Relaxed point defects in Ca2Bi10O17 (P1)

Each is one defect in a periodic cell, named by the atoms that it adds and removes. Nearby atoms may have rearranged, and its site needn't be the most stable one. Unless it was free, the lattice is the bulk crystal's, which may come from another functional.

One O vacancy (Bi30Ca6O50), loosely relaxed in r2SCAN+rVV10:
86
Lattice="9.9387 -5.7323 0.0359 2.6746 6.1172 9.3609 0.6345 -8.1273 9.5864" pbc="T T T"
O 7.112 -4.328 0.747
O 1.728 -1.269 0.937
O 9.738 -5.063 2.34
Bi 7.578 -4.239 2.825
Bi 1.59 -1.02 3.048
Bi 3.66 -4.174 3.091
O 5.802 -3 3.134
Bi 5.454 -0.971 3.25
O 3.533 -1.598 3.853
O 6.319 -1.376 6.023
O 8.972 -8.041 6.064
Bi 5.511 -6.084 6.087
Bi 2.864 0.643 6.07
Bi 0.868 -3.405 6.166
Bi 8.132 -2.492 6.324
O 1.362 -1.182 6.291
O 6.382 -4.044 6.401
O 8.647 -0.26 6.442
O 3.879 2.638 6.482
Bi 4.619 -2.606 6.554
Bi 2.045 4.009 6.625
Bi 7.313 -9.302 6.711
Bi 9.493 -5.825 6.734
Bi 6.822 0.85 6.657
O 3.838 -5.239 7.135
O 11.154 -4.301 7.264
O 4.076 -0.417 7.356
O 6.703 -7.071 7.465
O 1.304 -3.58 8.234
O 5.048 -2.767 8.578
O 2.507 3.856 8.627
O 7.765 -9.454 8.721
O 9.36 -6.203 8.736
O 6.588 0.725 8.697
O 2.024 -6.961 8.809
Bi 7.127 -3.657 9.167
Bi 4.638 2.886 9.337
Ca 3.488 -4.319 9.356
Ca 6.112 -10.898 9.499
Ca 12.242 0.233 9.538
Bi 9.824 -10.449 9.609
Ca 7.526 -7.34 9.634
Ca 11.014 -3.411 9.635
Ca 4.838 -0.674 9.579
Bi 11.315 -6.994 9.741
Bi 8.63 -0.134 9.709
Bi 3.961 -7.813 9.852
O 2.758 0.73 10.136
O 5.17 -5.797 10.223
O 6.96 -1.79 10.293
O 9.675 -8.453 10.43
O 8.964 -3.905 10.428
O 10.466 -1.138 10.562
O 6.435 2.773 10.595
O 1.776 -4.859 10.684
O 3.245 -2.272 10.67
O 5.844 -8.808 10.759
O 7.784 -6.514 11.799
O 10.713 -6.431 11.793
O 5.133 0.127 11.796
O 8.019 0.262 11.761
O 3.325 -7.306 11.912
O 11.201 -3.468 12.044
O 9.307 -10.554 12.073
Bi 2.992 0.887 12.221
O 4.131 2.731 12.23
Bi 5.591 -5.771 12.288
Bi 8.936 -4.675 12.334
O 6.724 -3.939 12.354
Bi 6.88 -1.581 12.417
Bi 9.525 -8.185 12.534
Bi 1.662 -5.665 12.549
Bi 10.748 -1.521 12.61
O 3.82 -4.531 12.707
Bi 3.409 -2.501 12.749
O 8.852 -2.24 13.149
O 11.429 -8.895 13.334
Bi 10.81 -6.643 15.609
Bi 6.167 -3.931 15.602
O 4.326 -2.859 15.577
O 6.644 -1.742 15.737
O 11.782 -4.568 15.826
Bi 4.833 -0.634 16.129
O 9.16 -5.743 16.644
O 12.014 -7.628 16.979
O 6.662 -4.093 17.67

One O vacancy (Bi30Ca6O50, charge +1, atomic moments summing to 0.7 μB), loosely relaxed in r2SCAN+rVV10:
86
Lattice="9.9387 -5.7323 0.0359 2.6746 6.1172 9.3609 0.6345 -8.1273 9.5864" pbc="T T T"
O 7.137 -4.338 0.744
O 1.762 -1.247 0.909
O 9.748 -5.054 2.329
Bi 7.583 -4.261 2.824
Bi 1.608 -1.006 3.033
Bi 3.666 -4.124 3.096
O 5.819 -2.992 3.103
Bi 5.456 -0.965 3.24
O 3.541 -1.604 3.837
O 6.289 -1.353 6.013
O 8.959 -8.031 6.072
Bi 5.542 -6.087 6.12
Bi 2.881 0.632 6.095
Bi 0.854 -3.382 6.169
Bi 8.085 -2.468 6.237
O 1.362 -1.159 6.222
O 8.633 -0.248 6.315
O 6.433 -4.01 6.455
O 3.928 2.649 6.54
Bi 4.623 -2.624 6.616
Bi 6.837 0.889 6.631
Bi 2.061 4.011 6.628
Bi 7.33 -9.319 6.731
Bi 9.501 -5.831 6.743
O 3.856 -5.225 7.129
O 11.169 -4.313 7.282
O 4.038 -0.458 7.404
O 6.665 -7.109 7.521
O 1.3 -3.547 8.245
O 5.011 -2.794 8.649
O 2.516 3.862 8.637
O 7.789 -9.499 8.739
O 9.377 -6.285 8.72
O 6.61 0.747 8.671
O 2.027 -6.925 8.797
Ca 3.406 -4.324 9.328
Bi 4.64 2.894 9.281
Ca 6.117 -10.918 9.51
Ca 12.248 0.243 9.532
Bi 9.833 -10.452 9.607
Ca 7.563 -7.406 9.641
Bi 6.895 -3.841 9.637
Ca 11.035 -3.418 9.617
Ca 4.854 -0.663 9.583
Bi 11.31 -7.002 9.733
Bi 8.652 -0.136 9.691
Bi 3.954 -7.84 9.801
O 2.789 0.756 10.146
O 5.192 -5.702 10.191
O 6.982 -1.754 10.283
O 8.993 -3.986 10.388
O 9.7 -8.46 10.452
O 10.463 -1.161 10.563
O 6.412 2.788 10.589
O 5.834 -8.802 10.745
O 1.777 -4.847 10.724
O 3.23 -2.27 10.708
O 8.032 0.278 11.745
O 7.764 -6.516 11.788
O 10.656 -6.389 11.801
O 6.59 -3.899 11.848
O 5.161 0.142 11.805
O 3.377 -7.267 11.88
O 9.312 -10.562 12.1
O 11.173 -3.514 12.078
Bi 3.02 0.885 12.231
Bi 5.54 -5.777 12.265
Bi 9.052 -4.758 12.296
O 4.109 2.757 12.272
Bi 6.882 -1.505 12.401
Bi 9.509 -8.221 12.557
Bi 1.662 -5.674 12.572
Bi 10.732 -1.545 12.62
O 3.823 -4.531 12.833
Bi 3.407 -2.496 12.777
O 8.829 -2.262 13.126
O 11.418 -8.882 13.35
Bi 10.831 -6.644 15.595
Bi 6.156 -3.903 15.601
O 4.329 -2.833 15.618
O 6.653 -1.711 15.703
O 11.801 -4.569 15.841
Bi 4.849 -0.611 16.116
O 9.179 -5.753 16.639
O 11.974 -7.669 16.989
O 6.684 -4.05 17.646

One O vacancy (Bi30Ca6O50, charge +2), loosely relaxed in HSE06:
86
Lattice="9.9387 -5.7323 0.0359 2.6746 6.1172 9.3609 0.6345 -8.1273 9.5864" pbc="T T T"
O 7.542 -4.149 0.705
O 1.665 -1.343 0.917
O 9.767 -4.958 2.316
O 5.94 -2.882 2.611
Bi 7.559 -4.35 2.787
Bi 3.705 -4.22 2.933
Bi 1.624 -1.125 3.018
Bi 5.448 -0.955 3.13
O 3.574 -1.678 3.683
O 8.671 -2.648 3.789
O 6.345 -1.341 6
Bi 5.531 -6.072 6.14
Bi 8.171 -2.444 6.143
O 9.029 -8.075 6.163
Bi 0.972 -3.311 6.22
O 1.359 -1.149 6.212
Bi 2.911 0.619 6.15
O 6.499 -4.012 6.394
O 3.903 2.697 6.441
Bi 6.945 0.897 6.506
Bi 2.026 4.086 6.557
Bi 9.485 -5.832 6.745
Bi 4.744 -2.636 6.67
O 9.266 -10.693 6.822
Bi 2.221 -6.641 6.8
Bi 7.417 -9.267 6.857
O 3.883 -5.16 7.179
O 11.169 -4.375 7.255
O 6.734 -7.138 7.445
O 3.914 -0.46 7.565
O 1.329 -3.464 8.294
O 8.649 -2.42 8.374
O 6.829 0.34 8.455
O 2.451 3.882 8.558
O 9.322 -6.187 8.743
O 5.147 -2.816 8.68
O 7.954 -9.387 8.917
O 1.87 -6.656 8.855
Bi 9.762 -10.712 9.122
Bi 4.507 2.918 9.169
Ca 3.443 -4.248 9.417
Ca 10.749 -3.29 9.411
Ca 7.381 -7.21 9.627
Bi 11.485 -6.692 9.569
Bi 7.182 -3.686 9.579
Ca 5.048 -0.679 9.551
Bi 8.676 -0.375 9.572
Ca 12.154 0.207 9.573
Ca 6.213 -10.967 9.689
Bi 3.915 -7.832 9.823
O 5.173 -5.938 10.092
O 2.562 0.915 10.179
O 7.126 -1.702 10.392
O 6.344 2.549 10.378
O 3.187 -2.041 10.58
O 5.72 -8.779 10.657
O 9.035 -3.97 10.735
O 10.528 -1.298 10.687
O 10.728 -10.069 11.166
O 10.507 -6.637 11.507
O 7.536 -6.4 11.747
O 8.082 0.301 11.73
O 3.47 -4.562 11.821
O 6.158 -3.651 11.792
O 5.182 0.097 11.772
O 3.287 -7.352 11.866
Bi 5.497 -5.636 12.144
Bi 3.042 0.847 12.233
O 4.127 2.651 12.315
Bi 9.196 -5.128 12.384
Bi 3.588 -2.607 12.531
Bi 6.989 -1.48 12.497
Bi 9.775 -8.74 12.584
Bi 1.674 -5.775 12.582
O 11.163 -3.713 12.619
Bi 10.746 -1.686 12.734
O 8.843 -2.22 13.364
O 11.631 -8.674 13.539
O 9.292 -8.27 15.3
Bi 10.881 -6.629 15.549
Bi 6.131 -3.848 15.607
O 4.31 -2.763 15.638
O 6.655 -1.668 15.903
O 9.253 -5.846 16.677
O 11.825 -7.763 16.99
O 6.608 -4.091 17.618

One O vacancy (Bi30Ca6O50, charge +1, atomic moments summing to 0.7 μB), loosely relaxed in HSE06:
86
Lattice="9.9387 -5.7323 0.0359 2.6746 6.1172 9.3609 0.6345 -8.1273 9.5864" pbc="T T T"
O 7.646 -3.991 0.735
O 1.715 -1.321 0.972
O 9.802 -4.992 2.436
O 5.878 -2.968 2.667
Bi 7.638 -4.292 2.811
Bi 3.743 -4.272 3.003
Bi 1.674 -1.14 3.092
Bi 5.53 -1.001 3.174
O 8.667 -2.58 3.602
O 3.627 -1.59 3.801
O 8.974 -8.099 5.998
O 6.311 -1.36 6.031
O 8.628 -0.18 6.025
Bi 5.505 -5.981 6.136
Bi 8.182 -2.375 6.125
O 1.301 -1.159 6.128
Bi 0.932 -3.338 6.202
Bi 2.808 0.641 6.2
O 6.472 -4.013 6.51
O 3.869 2.709 6.507
Bi 6.855 0.885 6.556
Bi 2.012 4.133 6.623
Bi 7.324 -9.285 6.721
Bi 4.67 -2.611 6.717
O 9.151 -10.639 6.753
Bi 9.389 -5.959 6.794
Bi 2.213 -6.622 6.877
O 3.866 -5.176 7.258
O 6.772 -7.057 7.36
O 11.131 -4.499 7.472
O 3.916 -0.496 7.502
O 1.369 -3.355 8.274
O 8.541 -2.308 8.297
O 6.655 0.441 8.526
O 2.483 3.969 8.613
O 9.356 -6.703 8.677
O 5.034 -2.781 8.737
O 7.694 -9.422 8.778
O 1.947 -6.727 8.929
Bi 9.632 -10.486 9.236
Bi 4.532 2.937 9.196
Bi 7.121 -3.69 9.419
Bi 11.511 -6.723 9.461
Ca 7.319 -7.295 9.597
Ca 3.34 -4.256 9.591
Ca 10.907 -3.257 9.56
Ca 4.917 -0.636 9.621
Bi 8.56 -0.351 9.569
Ca 12.165 0.331 9.597
Ca 6.14 -10.961 9.679
Bi 3.911 -7.83 9.853
O 2.838 0.889 10.124
O 5.218 -5.914 10.151
O 9.068 -4.287 10.288
O 7.08 -1.755 10.381
O 6.311 2.554 10.466
O 3.135 -2.095 10.645
O 10.428 -1.149 10.613
O 5.713 -8.809 10.731
O 11.193 -10.255 11.105
O 10.595 -6.596 11.418
O 7.667 -6.657 11.76
O 6.748 -3.929 11.847
O 7.984 0.239 11.759
O 3.314 -7.275 11.873
O 5.134 0.101 11.872
O 11.179 -3.53 12.041
Bi 9.843 -8.752 12.139
O 3.777 -4.446 12.141
Bi 5.621 -5.697 12.193
Bi 9.101 -5.1 12.152
Bi 3.023 0.916 12.208
Bi 6.998 -1.6 12.5
O 4.137 2.704 12.463
Bi 10.769 -1.598 12.634
Bi 1.786 -5.808 12.658
Bi 3.497 -2.463 12.664
O 8.896 -2.232 13.259
O 11.537 -8.645 13.464
Bi 10.801 -6.627 15.58
Bi 6.102 -3.84 15.629
O 4.276 -2.76 15.621
O 6.621 -1.673 15.87
O 9.166 -5.811 16.681
O 11.861 -7.698 16.997
O 6.635 -4.067 17.631

One O vacancy (Bi30Ca6O50), relaxed in HSE06:
86
Lattice="9.9387 -5.7323 0.0359 2.6746 6.1172 9.3609 0.6345 -8.1273 9.5864" pbc="T T T"
O 7.173 -4.364 0.753
O 1.712 -1.275 0.935
O 9.765 -5.113 2.371
Bi 7.566 -4.347 2.814
Bi 3.655 -4.198 3.01
Bi 1.585 -1.033 3.041
O 5.854 -3.009 3.073
Bi 5.426 -1 3.242
O 3.52 -1.679 3.77
O 8.985 -8.032 6.127
Bi 5.511 -6.011 6.069
Bi 8.155 -2.41 6.091
O 6.337 -1.325 6.106
Bi 2.873 0.584 6.132
Bi 0.854 -3.394 6.232
O 1.342 -1.184 6.301
O 6.485 -3.983 6.411
O 8.687 -0.242 6.36
O 3.892 2.645 6.453
Bi 4.696 -2.623 6.637
Bi 6.907 0.88 6.646
Bi 2.099 4.025 6.586
Bi 7.351 -9.296 6.731
Bi 2.206 -6.756 6.783
Bi 9.472 -5.86 6.786
O 3.858 -5.209 7.155
O 11.185 -4.351 7.264
O 6.72 -6.985 7.387
O 3.984 -0.485 7.479
O 8.606 -2.68 8.122
O 1.301 -3.549 8.276
O 5.106 -2.818 8.637
O 2.492 3.901 8.589
O 7.732 -9.332 8.748
O 6.659 0.644 8.652
O 2.078 -7.024 8.796
O 9.327 -6.259 8.777
Bi 4.606 2.919 9.337
Ca 3.479 -4.313 9.394
Bi 7.195 -3.73 9.393
Ca 10.832 -3.298 9.425
Ca 6.176 -10.91 9.535
Ca 12.209 0.296 9.515
Ca 7.318 -7.237 9.572
Ca 4.953 -0.711 9.564
Bi 11.41 -6.804 9.72
Bi 8.633 -0.194 9.696
Bi 9.821 -10.182 9.758
Bi 3.93 -7.851 9.875
O 2.589 0.794 10.116
O 5.148 -5.834 10.23
O 7.018 -1.813 10.341
O 9.03 -3.944 10.542
O 6.433 2.743 10.522
O 10.467 -1.19 10.598
O 1.778 -4.93 10.714
O 3.204 -2.194 10.656
O 5.855 -8.833 10.778
O 7.739 -6.493 11.694
O 10.633 -6.435 11.696
O 5.106 0.15 11.722
O 7.969 0.245 11.731
O 3.335 -7.361 11.919
O 4.098 2.714 12.102
O 6.742 -3.94 12.172
Bi 2.985 0.916 12.199
Bi 9.508 -8.287 12.261
Bi 5.582 -5.737 12.278
O 11.151 -3.534 12.295
O 9.378 -10.718 12.374
Bi 8.945 -4.787 12.38
Bi 6.895 -1.592 12.447
Bi 1.629 -5.714 12.58
O 3.849 -4.467 12.649
Bi 10.723 -1.561 12.64
Bi 3.344 -2.48 12.723
O 11.367 -8.89 13.223
O 8.818 -2.225 13.175
Bi 10.844 -6.626 15.582
Bi 6.172 -3.92 15.62
O 4.363 -2.843 15.574
O 6.674 -1.715 15.713
O 11.778 -4.537 15.867
O 9.22 -5.747 16.658
O 12.042 -7.631 16.914
O 6.63 -4.096 17.662

Po in place of one Bi atom (Bi29Ca6O51Po, charge +1), loosely relaxed in r2SCAN+rVV10:
87
Lattice="9.9387 -5.7323 0.0359 2.6746 6.1172 9.3609 0.6345 -8.1273 9.5864" pbc="T T T"
O 7.128 -4.343 0.731
O 1.69 -1.259 0.903
O 9.741 -5.049 2.31
Bi 7.564 -4.276 2.792
Bi 3.641 -4.214 3.043
Bi 1.539 -1.018 3.014
O 5.785 -3.026 3.191
Bi 5.397 -0.995 3.261
O 3.468 -1.577 3.881
O 9.047 -8.037 6.146
Bi 5.563 -6.126 6.064
Bi 8.189 -2.426 6.1
O 6.35 -1.359 6.147
Po 2.842 0.595 6.107
Bi 0.931 -3.392 6.169
O 1.367 -1.113 6.316
O 8.699 -0.235 6.281
O 3.804 2.553 6.272
O 6.52 -4.056 6.377
Bi 2.039 4.049 6.545
Bi 4.745 -2.787 6.582
Bi 6.888 0.877 6.64
Bi 7.38 -9.341 6.695
Bi 9.364 -5.877 6.731
Bi 2.215 -6.749 6.786
O 3.919 -5.213 7.125
O 11.211 -4.283 7.119
O 6.862 -7.026 7.393
O 3.978 -0.296 7.438
O 8.647 -2.705 8.138
O 1.345 -3.587 8.221
O 2.503 3.839 8.54
O 5.1 -2.817 8.606
O 7.737 -9.461 8.716
O 6.691 0.674 8.678
O 2.042 -6.914 8.824
O 9.314 -6.027 8.772
Ca 3.486 -4.301 9.406
Ca 10.8 -3.353 9.367
Bi 4.568 2.868 9.417
Ca 6.109 -10.945 9.475
Bi 7.211 -3.777 9.461
Ca 4.91 -0.715 9.545
Ca 12.232 0.218 9.512
Bi 9.831 -10.424 9.555
Ca 7.524 -7.366 9.647
Bi 8.641 -0.213 9.694
Bi 11.275 -6.892 9.785
Bi 3.971 -7.829 9.856
O 2.526 0.844 10.14
O 5.17 -5.848 10.211
O 6.992 -1.796 10.322
O 9.629 -8.445 10.422
O 9.049 -3.888 10.632
O 3.21 -2.171 10.645
O 10.513 -1.237 10.594
O 6.425 2.793 10.58
O 1.735 -4.805 10.692
O 5.84 -8.839 10.768
O 5.118 0.142 11.698
O 7.756 -6.519 11.803
O 10.648 -6.403 11.849
O 7.994 0.251 11.758
O 3.32 -7.32 11.901
O 6.696 -3.924 12.111
O 4.069 2.741 12.053
O 9.314 -10.572 12.194
Bi 2.932 0.906 12.203
Bi 5.572 -5.76 12.28
Bi 6.84 -1.575 12.431
Bi 9.482 -8.21 12.531
Bi 1.639 -5.654 12.534
Bi 8.949 -4.728 12.482
O 11.106 -3.553 12.536
O 3.802 -4.488 12.572
Bi 3.385 -2.469 12.717
Bi 10.686 -1.533 12.667
O 8.769 -2.211 13.232
O 11.413 -8.87 13.335
Bi 10.883 -6.618 15.552
Bi 6.204 -3.935 15.608
O 4.377 -2.866 15.589
O 6.718 -1.76 15.834
O 11.876 -4.554 15.887
O 9.223 -5.737 16.599
O 12.049 -7.623 16.932
O 6.619 -4.207 17.646

Po in place of one Bi atom (Bi29Ca6O51Po, charge -1), loosely relaxed in r2SCAN+rVV10:
87
Lattice="9.9387 -5.7323 0.0359 2.6746 6.1172 9.3609 0.6345 -8.1273 9.5864" pbc="T T T"
O 7.195 -4.343 0.742
O 1.681 -1.254 0.949
O 9.78 -5.06 2.335
Bi 7.582 -4.29 2.806
Bi 3.617 -4.199 3.04
O 5.795 -3.055 3.149
Bi 1.562 -0.952 3.08
Bi 5.347 -1.032 3.276
O 3.452 -1.824 3.701
O 6.529 -1.431 5.957
O 9.008 -8.077 6.066
Bi 5.577 -6.082 6.156
Bi 0.931 -3.324 6.214
Bi 8.432 -2.506 6.154
O 3.923 2.721 6.229
O 8.822 -0.239 6.306
O 6.791 -4.109 6.609
Bi 4.887 -2.693 6.582
Po 2.743 0.646 6.569
Bi 6.92 0.75 6.577
Bi 7.371 -9.365 6.689
Bi 9.227 -5.825 6.719
O 1.255 -1.095 6.684
Bi 2.238 -6.72 6.793
O 10.508 -3.947 6.754
O 3.948 -5.246 7.27
O 4.265 -0.679 7.258
O 6.797 -7.13 7.45
O 1.339 -3.605 8.255
O 8.574 -2.483 8.271
O 2.468 3.842 8.484
O 5.19 -2.873 8.636
O 6.701 0.555 8.606
O 7.729 -9.462 8.718
O 2.051 -7.026 8.816
O 9.184 -5.873 8.798
Ca 10.708 -3.353 9.216
Bi 7.226 -3.787 9.433
Bi 4.53 2.894 9.419
Ca 6.126 -10.977 9.48
Bi 9.805 -10.438 9.527
Ca 3.524 -4.298 9.458
Ca 4.928 -0.76 9.518
Ca 12.213 0.202 9.524
Ca 7.474 -7.37 9.686
Bi 11.191 -6.855 9.749
Bi 8.613 -0.28 9.717
Bi 3.977 -7.877 9.839
O 2.442 0.873 10.13
O 5.249 -5.898 10.228
O 9.583 -8.462 10.432
O 6.983 -1.81 10.392
O 6.425 2.654 10.509
O 1.712 -4.87 10.648
O 3.15 -2.123 10.563
O 10.533 -1.284 10.582
O 9.074 -3.829 10.693
O 5.855 -8.905 10.776
O 5.083 0.094 11.692
O 10.614 -6.411 11.85
O 8.019 0.234 11.8
O 3.373 -7.357 11.906
O 7.738 -6.535 11.853
O 4.032 2.721 11.99
Bi 2.915 0.895 12.186
O 9.34 -10.581 12.26
Bi 5.568 -5.764 12.315
O 3.813 -4.442 12.33
O 6.71 -3.926 12.251
Bi 9.476 -8.215 12.545
Bi 1.66 -5.633 12.536
Bi 8.938 -4.714 12.515
Bi 6.853 -1.558 12.494
Bi 3.403 -2.439 12.632
O 11.106 -3.58 12.695
Bi 10.708 -1.551 12.672
O 11.444 -8.859 13.282
O 8.791 -2.191 13.288
O 4.447 -2.771 15.457
Bi 10.912 -6.595 15.564
Bi 6.243 -3.931 15.622
O 6.75 -1.7 15.798
O 11.921 -4.547 15.964
Bi 2.759 -4.025 16.038
O 9.237 -5.746 16.601
O 12.144 -7.571 16.903
O 6.611 -4.118 17.702

Po in place of one Bi atom (Bi29Ca6O51Po, atomic moments summing to 0.7 μB), loosely relaxed in r2SCAN+rVV10:
87
Lattice="9.9387 -5.7323 0.0359 2.6746 6.1172 9.3609 0.6345 -8.1273 9.5864" pbc="T T T"
O 7.165 -4.33 0.75
O 1.689 -1.256 0.923
O 9.77 -5.056 2.33
Bi 7.566 -4.297 2.816
Bi 3.622 -4.209 3.044
Bi 1.548 -0.98 3.037
O 5.784 -3.067 3.214
Bi 5.349 -1.039 3.28
O 3.439 -1.774 3.76
O 6.504 -1.42 6.032
O 9.038 -8.041 6.102
Bi 5.568 -6.088 6.116
Bi 0.942 -3.342 6.199
Bi 8.352 -2.476 6.152
O 3.862 2.665 6.227
O 8.803 -0.245 6.314
Po 2.781 0.629 6.381
O 6.7 -4.085 6.539
Bi 2.081 4.105 6.492
Bi 4.851 -2.729 6.606
O 1.315 -1.086 6.599
Bi 6.925 0.788 6.6
Bi 7.372 -9.333 6.674
Bi 9.27 -5.845 6.744
Bi 2.237 -6.737 6.801
O 10.812 -4.061 6.93
O 3.941 -5.227 7.227
O 4.247 -0.582 7.271
O 6.845 -7.082 7.403
O 1.323 -3.589 8.247
O 8.607 -2.559 8.247
O 2.487 3.85 8.505
O 5.164 -2.869 8.649
O 6.713 0.604 8.635
O 7.714 -9.45 8.701
O 2.071 -6.997 8.831
O 9.192 -5.931 8.801
Ca 10.731 -3.324 9.288
Bi 4.547 2.876 9.437
Ca 6.115 -10.973 9.461
Bi 9.785 -10.43 9.508
Ca 3.517 -4.317 9.479
Bi 7.23 -3.792 9.46
Ca 4.937 -0.753 9.526
Ca 12.224 0.218 9.521
Ca 7.465 -7.367 9.683
Bi 8.621 -0.255 9.721
Bi 3.987 -7.883 9.837
Bi 11.189 -6.885 9.767
O 2.448 0.86 10.083
O 5.263 -5.913 10.215
O 9.567 -8.471 10.44
O 6.994 -1.81 10.379
O 6.433 2.706 10.54
O 1.677 -4.853 10.647
O 3.151 -2.117 10.577
O 10.532 -1.26 10.601
O 9.067 -3.852 10.695
O 5.862 -8.914 10.785
O 5.088 0.111 11.681
O 7.996 0.249 11.79
O 3.366 -7.362 11.899
O 7.739 -6.532 11.853
O 10.617 -6.415 11.852
O 4.022 2.728 11.956
Bi 2.913 0.892 12.15
O 6.711 -3.927 12.229
O 9.326 -10.588 12.309
Bi 5.57 -5.768 12.302
O 3.811 -4.449 12.279
Bi 1.642 -5.633 12.524
Bi 8.937 -4.727 12.524
Bi 6.851 -1.569 12.482
Bi 9.475 -8.224 12.551
Bi 3.399 -2.456 12.639
O 11.108 -3.575 12.665
Bi 10.707 -1.545 12.682
O 11.441 -8.876 13.283
O 8.785 -2.183 13.283
O 4.428 -2.807 15.496
Bi 10.914 -6.585 15.553
Bi 6.231 -3.936 15.623
O 6.75 -1.725 15.82
O 11.912 -4.533 15.936
O 9.236 -5.737 16.584
O 12.141 -7.548 16.91
O 6.611 -4.152 17.687

Po in place of one Bi atom (Bi29Ca6O51Po, charge -2, atomic moments summing to 0.6 μB), relaxed in r2SCAN+rVV10:
87
Lattice="9.9387 -5.7323 0.0359 2.6746 6.1172 9.3609 0.6345 -8.1273 9.5864" pbc="T T T"
O 6.989 -4.248 0.808
O 1.682 -1.323 0.866
O 9.695 -5.051 2.2
Bi 7.541 -4.287 2.832
Bi 1.594 -1.041 2.999
Bi 3.587 -4.189 3.109
Bi 5.47 -1.039 3.347
O 5.816 -3.078 3.453
O 3.507 -1.638 3.829
O 8.807 -7.89 6.011
Bi 0.699 -3.315 6.011
O 1.266 -1.109 5.961
Bi 5.57 -5.985 6.189
Bi 8.263 -2.296 6.195
O 6.331 -1.295 6.179
Bi 2.935 0.664 6.203
Po 11.698 -1.725 6.351
Bi 7.142 -9.214 6.617
O 8.703 -0.183 6.647
Bi 6.84 0.963 6.584
Bi 9.494 -5.732 6.69
O 6.632 -3.985 6.737
Bi 4.697 -2.65 6.679
Bi 2.196 -6.694 6.781
O 4.533 2.279 6.777
O 3.903 -5.176 7.25
O 11.24 -4.592 7.51
O 3.842 -0.684 7.501
O 6.487 -7.135 7.617
O 1.06 -3.56 8.104
O 8.68 -2.631 8.236
O 2.447 3.821 8.296
O 7.72 -9.463 8.597
O 6.485 0.84 8.623
O 9.226 -6.249 8.654
O 5.071 -2.812 8.717
O 2.275 -7.103 8.792
Bi 4.622 2.805 9.133
Bi 7.155 -3.768 9.283
Bi 9.68 -10.462 9.441
Ca 12.343 0.189 9.394
Ca 6.066 -10.924 9.474
Ca 10.85 -3.317 9.473
Ca 3.59 -4.383 9.588
Ca 4.831 -0.689 9.603
Ca 7.5 -7.393 9.691
Bi 11.225 -6.933 9.703
Bi 8.562 -0.171 9.707
Bi 4.046 -7.968 9.834
O 2.734 0.794 10.101
O 5.38 -5.931 10.247
O 6.984 -1.825 10.356
O 9.615 -8.437 10.467
O 1.652 -4.942 10.526
O 8.983 -4.067 10.538
O 10.462 -1.109 10.469
O 3.138 -2.168 10.643
O 6.373 2.741 10.605
O 6.019 -8.982 10.851
O 10.694 -6.401 11.809
O 5.101 0.1 11.807
O 8.012 0.237 11.803
O 3.376 -7.364 11.867
O 7.787 -6.563 11.925
O 11.196 -3.436 11.993
O 3.88 -4.469 12.132
Bi 2.92 0.872 12.197
Bi 5.615 -5.811 12.33
O 9.314 -10.589 12.384
Bi 1.601 -5.708 12.414
Bi 8.966 -4.714 12.458
O 6.764 -3.982 12.453
Bi 6.904 -1.574 12.485
O 4.073 2.708 12.451
Bi 9.551 -8.182 12.553
Bi 10.783 -1.49 12.55
Bi 3.447 -2.52 12.683
O 8.904 -2.215 13.139
O 11.492 -8.976 13.261
O 11.539 -4.385 15.337
O 6.688 -1.595 15.496
Bi 6.185 -3.878 15.628
Bi 10.938 -6.524 15.738
O 4.376 -2.801 15.694
O 9.162 -5.621 16.581
O 12.255 -6.457 17.33
O 6.715 -3.966 17.705

Po in place of one Bi atom (Bi29Ca6O51Po, charge +1), relaxed in HSE06:
87
Lattice="9.9387 -5.7323 0.0359 2.6746 6.1172 9.3609 0.6345 -8.1273 9.5864" pbc="T T T"
O 7.103 -4.341 0.751
O 1.701 -1.268 0.911
O 9.734 -5.032 2.294
Bi 7.571 -4.253 2.791
Bi 3.631 -4.228 3.019
Bi 1.555 -1.022 3.007
O 5.804 -3.003 3.171
Bi 5.388 -0.993 3.243
O 3.467 -1.579 3.827
Bi 5.564 -6.127 6.084
Bi 8.178 -2.421 6.116
Po 2.833 0.609 6.132
O 9.049 -8.034 6.194
Bi 0.918 -3.388 6.189
O 6.352 -1.366 6.177
O 1.37 -1.107 6.298
O 8.694 -0.241 6.26
O 3.778 2.546 6.278
O 6.511 -4.054 6.38
Bi 4.767 -2.786 6.589
Bi 6.906 0.865 6.643
Bi 2.049 4.051 6.556
Bi 7.393 -9.336 6.709
Bi 9.398 -5.887 6.741
Bi 2.244 -6.761 6.79
O 3.927 -5.235 7.139
O 11.219 -4.295 7.135
O 6.833 -7.031 7.413
O 3.948 -0.274 7.452
O 8.632 -2.713 8.133
O 1.33 -3.594 8.218
O 2.492 3.844 8.541
O 5.095 -2.81 8.602
O 7.733 -9.462 8.716
O 6.702 0.641 8.657
O 2.055 -6.952 8.804
O 9.33 -6.054 8.759
Ca 3.499 -4.29 9.414
Ca 10.806 -3.341 9.379
Bi 4.575 2.884 9.418
Ca 6.113 -10.936 9.485
Bi 7.222 -3.754 9.464
Ca 4.92 -0.711 9.539
Ca 12.243 0.219 9.507
Bi 9.843 -10.406 9.56
Ca 7.537 -7.366 9.644
Bi 8.637 -0.193 9.714
Bi 11.278 -6.874 9.805
Bi 3.971 -7.812 9.873
O 5.15 -5.849 10.229
O 2.501 0.844 10.162
O 7.005 -1.802 10.337
O 9.642 -8.454 10.433
O 9.05 -3.914 10.615
O 10.496 -1.228 10.603
O 6.425 2.761 10.557
O 1.742 -4.834 10.668
O 3.2 -2.16 10.654
O 5.829 -8.834 10.772
O 5.112 0.157 11.687
O 7.751 -6.503 11.794
O 10.626 -6.413 11.845
O 7.971 0.247 11.753
O 3.299 -7.33 11.894
O 6.715 -3.928 12.123
O 4.083 2.735 12.06
O 9.334 -10.579 12.195
Bi 2.94 0.929 12.202
Bi 5.581 -5.734 12.278
Bi 6.859 -1.574 12.43
Bi 9.5 -8.215 12.528
Bi 1.63 -5.667 12.506
Bi 8.938 -4.744 12.46
O 3.821 -4.465 12.55
O 11.12 -3.533 12.519
Bi 3.38 -2.466 12.706
Bi 10.681 -1.532 12.654
O 8.774 -2.204 13.188
O 11.415 -8.867 13.284
Bi 10.878 -6.613 15.576
Bi 6.178 -3.94 15.625
O 4.374 -2.871 15.622
O 6.715 -1.776 15.808
O 11.861 -4.544 15.882
O 9.225 -5.754 16.61
O 12.029 -7.629 16.938
O 6.599 -4.216 17.642
